Relaxed structures: P42/mnm IrO2(100) on C2221 Y3TaO7(100)

6 cells of IrO2(100) on 1 of Y3TaO7(100), with [01-2] along [001]; the film is strained by −4.1% and −4.4% in the plane and +5.5% along its normal. The learned potential PET-MAD placed the film on the substrate, for up to three pairs of terminations. DFT then relaxed up to 6 Å on each side of the interface, with the rest of the substrate held and the rest of the film rigid, and the same atoms of each slab alone.

The slab of C2221 Y3TaO7(100) alone (70 O, 10 Ta and 30 Y atoms), relaxed in r2SCAN+rVV10:
110
Lattice="7.4245 0 0 0 10.4666 0 0 0 32" pbc="T T F"
O 3.774 9.032 6.521
Y 2.032 7.79 6.764
O 0.135 6.504 6.948
Y 5.387 7.5 6.878
O 3.511 6.337 7.016
O 4.539 3.683 7.526
O 1.843 4.64 8.42
O 5.846 8.801 8.395
Y 3.717 10.335 8.441
O 1.893 1.14 8.533
Ta 3.817 4.973 8.465
O 1.731 8.833 8.536
Ta 0.07 5.366 8.62
O 5.585 5.987 8.58
O 5.502 1.006 8.82
Y 7.42 10.43 8.944
O 7.055 3.767 9.505
Y 1.805 2.714 10.051
O 3.789 3.909 10.129
O 0.275 6.437 10.099
O 3.564 6.517 10.099
Y 5.551 7.633 10.311
Y 5.457 2.421 10.452
Y 1.97 7.976 10.582
O 3.978 9.224 10.729
O 0.203 1.313 10.789
O 7.219 9.139 10.802
O 3.346 1.372 10.998
Y 3.68 5.197 12.054
Ta 0 0 12.286
Ta 3.712 0 12.271
O 5.568 0.704 12.278
O 5.568 3.781 12.278
O 1.856 3.882 12.278
O 5.568 6.585 12.278
O 1.856 6.686 12.278
O 1.856 9.762 12.278
Y 0 5.233 12.473
O 0.308 1.335 13.651
O 7.117 9.132 13.651
O 3.524 1.288 13.802
O 3.9 9.179 13.802
Y 5.622 2.433 14.013
Y 1.802 8.034 14.013
Y 1.91 2.801 14.269
Y 5.515 7.666 14.269
O 7.236 3.945 14.48
O 0.188 6.521 14.48
O 4.02 3.898 14.632
O 3.405 6.568 14.632
Y 3.712 0 15.809
O 5.568 1.351 16.004
O 1.856 1.453 16.004
O 1.856 4.529 16.004
Ta 0 5.233 16.012
Ta 3.712 5.233 15.996
O 5.568 5.938 16.004
O 5.568 9.014 16.004
O 1.856 9.116 16.004
Y 0 0 16.199
O 7.117 3.898 17.376
O 0.308 6.568 17.376
O 3.9 3.945 17.528
O 3.524 6.521 17.528
Y 1.802 2.801 17.739
Y 5.622 7.666 17.739
Y 5.515 2.433 17.995
Y 1.91 8.034 17.995
O 0.188 1.288 18.206
O 7.236 9.179 18.206
O 3.405 1.335 18.357
O 4.02 9.132 18.357
Y 3.712 5.233 19.535
Ta 0.009 0.036 19.742
Ta 3.701 0.002 19.699
O 5.571 0.657 19.745
O 1.839 6.65 19.691
O 5.593 6.579 19.717
O 1.845 9.725 19.729
O 1.932 3.839 19.809
O 5.499 3.754 19.806
Y 0.042 5.179 19.968
O 0.377 1.39 21.009
O 3.509 1.298 21.218
O 3.914 9.12 21.191
O 7.164 9.223 21.283
Y 1.747 7.963 21.398
Y 5.675 2.41 21.589
Y 5.589 7.632 21.683
O 7.351 3.903 21.873
O 3.443 6.404 21.89
O 0.156 6.503 21.908
Y 1.932 2.718 21.968
O 4.083 3.723 22.571
Y 3.714 10.406 23.051
O 5.632 0.968 23.191
Ta 3.658 5.354 23.39
O 5.558 5.983 23.414
O 1.821 1.104 23.467
Ta 7.33 4.972 23.534
O 1.971 8.794 23.452
O 1.873 4.649 23.596
O 5.288 8.776 23.608
Y 7.42 10.301 23.553
O 6.599 3.674 24.47
O 0.2 6.327 25.003
O 3.587 6.5 25.053
Y 5.75 7.481 25.125
Y 1.68 7.777 25.239
O 7.366 9.015 25.479

The strained slab of P42/mnm IrO2(100) alone (36 Ir and 72 O atoms), relaxed in r2SCAN+rVV10:
108
Lattice="7.4245 0 0 0 10.4666 0 0 0 28" pbc="T T F"
O 6.711 0.392 7.109
O 1.761 2.137 7.109
O 4.236 3.881 7.109
O 6.711 5.625 7.11
O 1.761 7.37 7.11
O 4.237 9.114 7.109
Ir 0.925 0.698 8.046
Ir 3.4 2.442 8.046
Ir 5.874 4.186 8.047
Ir 0.925 5.931 8.047
Ir 3.4 7.675 8.046
Ir 5.875 9.42 8.046
O 2.757 0.728 8.856
O 5.232 2.471 8.856
O 0.282 4.216 8.856
O 2.757 5.961 8.855
O 5.232 7.706 8.856
O 0.282 9.45 8.855
O 0.313 1.556 9.702
O 2.787 3.299 9.703
O 5.262 5.044 9.703
O 0.312 6.788 9.703
O 2.788 8.534 9.702
O 5.261 10.278 9.702
Ir 5.894 1.541 10.425
Ir 0.944 3.287 10.426
Ir 3.418 5.03 10.425
Ir 5.893 6.775 10.426
Ir 0.944 8.519 10.424
Ir 3.418 10.264 10.426
O 4.111 1.442 11.269
O 6.585 3.185 11.269
O 1.636 4.93 11.269
O 4.11 6.673 11.27
O 6.586 8.418 11.27
O 1.635 10.162 11.269
O 6.585 0.568 11.992
O 1.635 2.313 11.993
O 4.111 4.057 11.992
O 6.585 5.802 11.992
O 1.635 7.546 11.992
O 4.11 9.291 11.993
Ir 0.947 0.664 12.815
Ir 3.422 2.409 12.815
Ir 5.897 4.153 12.815
Ir 0.947 5.897 12.815
Ir 3.422 7.642 12.815
Ir 5.897 9.386 12.815
O 2.727 0.77 13.652
O 5.202 2.514 13.652
O 0.252 4.259 13.652
O 2.727 6.003 13.652
O 5.202 7.748 13.652
O 0.252 9.492 13.652
O 0.252 1.644 14.352
O 2.727 3.388 14.352
O 5.202 5.133 14.352
O 0.252 6.877 14.352
O 2.727 8.622 14.352
O 5.202 10.366 14.352
Ir 5.9 1.538 15.182
Ir 0.95 3.283 15.182
Ir 3.425 5.027 15.182
Ir 5.9 6.771 15.182
Ir 0.95 8.516 15.182
Ir 3.425 10.26 15.182
O 4.117 1.435 16.015
O 6.591 3.179 16.015
O 1.642 4.924 16.015
O 4.117 6.668 16.015
O 6.591 8.413 16.015
O 1.642 10.157 16.015
O 6.592 0.566 16.72
O 1.643 2.31 16.72
O 4.117 4.055 16.72
O 6.592 5.799 16.72
O 1.643 7.544 16.72
O 4.117 9.288 16.72
Ir 0.949 0.668 17.559
Ir 3.424 2.412 17.559
Ir 5.898 4.157 17.559
Ir 0.949 5.901 17.559
Ir 3.424 7.646 17.559
Ir 5.898 9.39 17.559
O 2.762 0.724 18.337
O 5.237 2.468 18.337
O 0.287 4.212 18.337
O 2.762 5.957 18.337
O 5.237 7.701 18.337
O 0.287 9.446 18.337
O 0.248 1.651 19.086
O 2.723 3.395 19.086
O 5.198 5.14 19.086
O 0.248 6.884 19.086
O 2.723 8.629 19.086
O 5.198 10.373 19.086
Ir 5.873 1.578 19.935
Ir 0.924 3.322 19.935
Ir 3.398 5.067 19.935
Ir 5.873 6.811 19.935
Ir 0.924 8.555 19.935
Ir 3.398 10.3 19.935
O 4.315 1.16 20.972
O 6.79 2.904 20.972
O 1.84 4.649 20.972
O 4.315 6.393 20.972
O 6.79 8.137 20.972
O 1.84 9.882 20.972

The interface (36 Ir, 142 O, 10 Ta and 30 Y atoms), relaxed in r2SCAN+rVV10:
218
Lattice="7.4245 0 0 0 10.4666 0 0 0 48" pbc="T T F"
O 0.417 5.603 7.255
Y 1.812 3.133 7.464
O 3.75 4.046 7.541
Y 1.044 7.568 7.853
O 2.958 6.765 8.009
O 7.15 3.183 8.255
O 2.068 1.515 8.758
Ta 7.237 4.912 8.949
Ta 3.646 5.288 8.948
O 5.77 9.064 8.864
O 5.526 5.796 9.025
O 1.766 9.24 9.086
O 1.81 4.463 9.201
Y 3.766 0.016 9.36
Y 7.321 0.11 9.412
O 5.46 1.238 9.351
O 0.405 6.81 9.782
Y 5.637 7.655 10.528
O 3.897 3.983 10.563
O 3.588 6.558 10.641
Y 1.845 2.888 10.832
O 7.236 4.234 10.812
Y 5.592 2.62 10.987
Y 1.927 7.981 11.03
O 0.251 1.337 11.275
O 4.019 9.201 11.286
O 7.19 9.177 11.291
O 3.355 1.291 11.38
Y 3.761 5.263 12.552
Ta 0 0 12.796
Ta 3.712 0 12.781
O 5.568 0.704 12.788
O 5.568 3.781 12.788
O 1.856 3.882 12.788
O 5.568 6.585 12.788
O 1.856 6.686 12.788
O 1.856 9.762 12.788
Y 0 5.233 12.983
O 0.308 1.335 14.161
O 7.117 9.132 14.161
O 3.524 1.288 14.312
O 3.9 9.179 14.312
Y 5.622 2.433 14.523
Y 1.802 8.034 14.523
Y 1.91 2.801 14.779
Y 5.515 7.666 14.779
O 7.236 3.945 14.99
O 0.188 6.521 14.99
O 4.02 3.898 15.142
O 3.405 6.568 15.142
Y 3.712 0 16.319
O 5.568 1.351 16.514
O 1.856 1.453 16.514
O 1.856 4.529 16.514
Ta 0 5.233 16.521
Ta 3.712 5.233 16.506
O 5.568 5.938 16.514
O 5.568 9.014 16.514
O 1.856 9.116 16.514
Y 0 0 16.709
O 7.117 3.898 17.886
O 0.308 6.568 17.886
O 3.9 3.945 18.038
O 3.524 6.521 18.038
Y 1.802 2.801 18.249
Y 5.622 7.666 18.249
Y 5.515 2.433 18.505
Y 1.91 8.034 18.505
O 0.188 1.288 18.716
O 7.236 9.179 18.716
O 3.405 1.335 18.867
O 4.02 9.132 18.867
Y 3.712 5.233 20.045
Ta 0.016 0.004 20.228
Ta 3.725 0.025 20.236
O 5.586 0.692 20.241
O 1.945 3.816 20.231
Y 0.046 5.137 20.158
O 1.735 6.642 20.187
O 5.665 6.564 20.205
O 1.859 9.764 20.24
O 5.464 3.752 20.292
O 7.112 9.148 21.611
O 0.3 1.319 21.709
O 3.436 1.274 21.73
O 3.955 9.083 21.708
Y 1.887 7.867 22.008
Y 5.755 2.637 22.156
O 7.42 4.27 22.167
Y 5.593 7.602 22.181
O 3.462 6.159 22.265
Y 1.926 2.818 22.502
O 0.236 6.727 22.914
O 4.063 3.559 23.302
Y 0.092 10.441 23.617
Y 3.585 10.396 23.586
O 1.792 9.171 23.664
O 5.499 1.126 23.835
O 5.491 5.973 23.868
Ta 7.358 5.168 24.037
Ta 3.566 5.363 24.044
O 5.596 8.983 24.032
O 1.875 1.348 24.077
O 1.782 4.64 24.156
O 6.717 3.413 24.259
O 3.327 6.958 24.984
Y 5.201 2.554 25.412
Y 5.396 7.521 25.483
O 4.193 4.379 25.851
O 7.011 5.758 25.97
O 4.659 0.814 26.826
O 7.078 2.608 26.897
O 2.199 9.608 26.883
O 1.983 4.601 27.08
O 7.007 8.114 27.055
O 4.521 6.481 27.305
Ir 3.795 4.732 27.747
Ir 1.344 2.965 27.827
Ir 6.402 6.344 27.797
Ir 1.367 8.16 27.843
Ir 6.346 1.094 27.858
Ir 3.82 9.861 27.856
O 3.183 2.998 28.549
O 5.657 4.674 28.547
O 0.731 1.24 28.638
O 0.731 6.471 28.65
O 3.133 8.24 28.718
O 5.622 9.942 28.697
O 5.683 2.046 29.44
O 5.689 7.283 29.434
O 0.735 9.051 29.441
O 3.231 0.31 29.493
O 0.733 3.794 29.459
O 3.197 5.553 29.451
Ir 1.386 0.286 30.195
Ir 3.844 2.046 30.153
Ir 6.318 3.77 30.157
Ir 1.388 5.511 30.206
Ir 3.866 7.244 30.203
Ir 6.332 8.977 30.201
O 7.015 0.172 31.025
O 2.062 1.94 31.018
O 4.531 3.691 30.996
O 7.012 5.411 31.018
O 2.085 7.147 31.048
O 4.562 8.878 31.054
O 4.533 1.074 31.736
O 7.011 2.807 31.737
O 4.553 6.275 31.743
O 7.035 8.018 31.743
O 2.071 9.777 31.747
O 2.069 4.539 31.755
Ir 6.325 1.157 32.564
Ir 1.377 2.895 32.571
Ir 3.857 4.635 32.571
Ir 6.33 6.382 32.575
Ir 1.381 8.133 32.578
Ir 3.854 9.881 32.57
O 0.683 1.259 33.409
O 3.158 3.003 33.409
O 5.633 4.748 33.409
O 0.683 6.492 33.409
O 3.158 8.237 33.409
O 5.633 9.981 33.409
O 3.159 0.388 34.109
O 5.633 2.133 34.109
O 0.684 3.877 34.109
O 3.159 5.622 34.109
O 5.633 7.366 34.109
O 0.684 9.111 34.109
Ir 1.381 0.283 34.939
Ir 3.856 2.027 34.939
Ir 6.331 3.772 34.939
Ir 1.381 5.516 34.939
Ir 3.856 7.261 34.939
Ir 6.331 9.005 34.939
O 7.023 0.179 35.773
O 2.073 1.924 35.773
O 4.548 3.668 35.773
O 7.023 5.413 35.773
O 2.073 7.157 35.773
O 4.548 8.902 35.773
O 4.549 1.055 36.477
O 7.024 2.799 36.477
O 2.074 4.544 36.477
O 4.549 6.288 36.477
O 7.024 8.033 36.477
O 2.074 9.777 36.477
Ir 6.33 1.157 37.317
Ir 1.38 2.901 37.317
Ir 3.855 4.646 37.317
Ir 6.33 6.39 37.317
Ir 1.38 8.135 37.317
Ir 3.855 9.879 37.317
O 0.719 1.213 38.094
O 3.194 2.957 38.094
O 5.668 4.701 38.094
O 0.719 6.446 38.094
O 3.194 8.19 38.094
O 5.668 9.935 38.094
O 3.154 0.395 38.843
O 5.629 2.14 38.843
O 0.68 3.884 38.843
O 3.154 5.629 38.843
O 5.629 7.373 38.843
O 0.68 9.118 38.843
Ir 1.355 0.322 39.692
Ir 3.83 2.067 39.692
Ir 6.305 3.811 39.692
Ir 1.355 5.556 39.692
Ir 3.83 7.3 39.692
Ir 6.305 9.044 39.692
O 2.271 1.649 40.729
O 4.746 3.393 40.729
O 7.221 5.138 40.729
O 2.271 6.882 40.729
O 4.746 8.627 40.729
O 7.221 10.371 40.729

The slab of C2221 Y3TaO7(100) alone (70 O, 10 Ta and 30 Y atoms), relaxed in r2SCAN+rVV10:
110
Lattice="7.4245 0 0 0 10.4666 0 0 0 32" pbc="T T F"
O 0.417 5.603 6.796
Y 1.812 3.133 7.005
O 3.75 4.046 7.082
Y 1.044 7.568 7.394
O 2.958 6.765 7.549
O 7.15 3.183 7.796
O 2.068 1.515 8.299
O 5.77 9.064 8.405
Ta 7.237 4.912 8.489
Ta 3.646 5.288 8.489
O 5.526 5.796 8.566
O 1.766 9.24 8.627
O 1.81 4.463 8.742
Y 3.766 0.016 8.901
O 5.46 1.238 8.892
Y 7.321 0.11 8.952
O 0.405 6.81 9.323
O 3.897 3.983 10.104
Y 5.637 7.655 10.069
O 3.588 6.558 10.182
Y 1.845 2.888 10.372
O 7.236 4.234 10.353
Y 5.592 2.62 10.528
Y 1.927 7.981 10.571
O 0.251 1.337 10.816
O 4.019 9.201 10.827
O 7.19 9.177 10.832
O 3.355 1.291 10.921
Y 3.761 5.263 12.093
Ta 0 0 12.337
Ta 3.712 0 12.321
O 5.568 0.704 12.329
O 5.568 3.781 12.329
O 1.856 3.882 12.329
O 5.568 6.585 12.329
O 1.856 6.686 12.329
O 1.856 9.762 12.329
Y 0 5.233 12.524
O 0.308 1.335 13.701
O 7.117 9.132 13.701
O 3.524 1.288 13.853
O 3.9 9.179 13.853
Y 5.622 2.433 14.064
Y 1.802 8.034 14.064
Y 1.91 2.801 14.32
Y 5.515 7.666 14.32
O 7.236 3.945 14.531
O 0.188 6.521 14.531
O 4.02 3.898 14.682
O 3.405 6.568 14.682
Y 3.712 0 15.86
Ta 3.712 5.233 16.047
O 5.568 1.351 16.055
O 1.856 1.453 16.055
O 1.856 4.529 16.055
Ta 0 5.233 16.062
O 5.568 5.938 16.055
O 5.568 9.014 16.055
O 1.856 9.116 16.055
Y 0 0 16.25
O 7.117 3.898 17.427
O 0.308 6.568 17.427
O 3.9 3.945 17.578
O 3.524 6.521 17.578
Y 1.802 2.801 17.79
Y 5.622 7.666 17.79
Y 5.515 2.433 18.045
Y 1.91 8.034 18.045
O 0.188 1.288 18.257
O 7.236 9.179 18.257
O 3.405 1.335 18.408
O 4.02 9.132 18.408
Y 3.712 5.233 19.585
O 5.652 6.542 19.716
O 1.758 6.677 19.717
Ta 3.716 0.005 19.769
O 5.586 0.722 19.806
O 5.477 3.75 19.828
O 1.853 9.748 19.803
Ta 0.023 10.458 19.756
O 1.946 3.787 19.881
Y 0.069 5.175 20.016
O 7.005 9.128 21.135
O 0.329 1.199 21.325
O 3.446 1.229 21.298
O 3.978 9.09 21.255
Y 5.666 2.466 21.544
O 3.495 6.232 21.635
Y 1.862 7.856 21.564
Y 5.529 7.513 21.671
O 7.33 3.874 21.873
Y 1.962 2.763 22.038
O 0.192 6.464 22.004
O 4.071 3.693 22.646
O 1.698 9.397 23.127
Y 7.219 10.237 23.106
Y 3.663 10.282 23.183
O 5.478 5.945 23.259
O 5.507 1.184 23.434
Ta 3.451 5.512 23.477
O 1.766 4.609 23.56
Ta 7.28 5.087 23.592
O 5.643 8.836 23.785
O 2.717 1.64 23.99
O 3.318 7.281 24.09
O 6.548 3.612 24.425
Y 4.482 2.796 24.611
O 7.321 6.309 25.047
Y 5.37 7.13 25.08
O 4.124 4.936 25.197
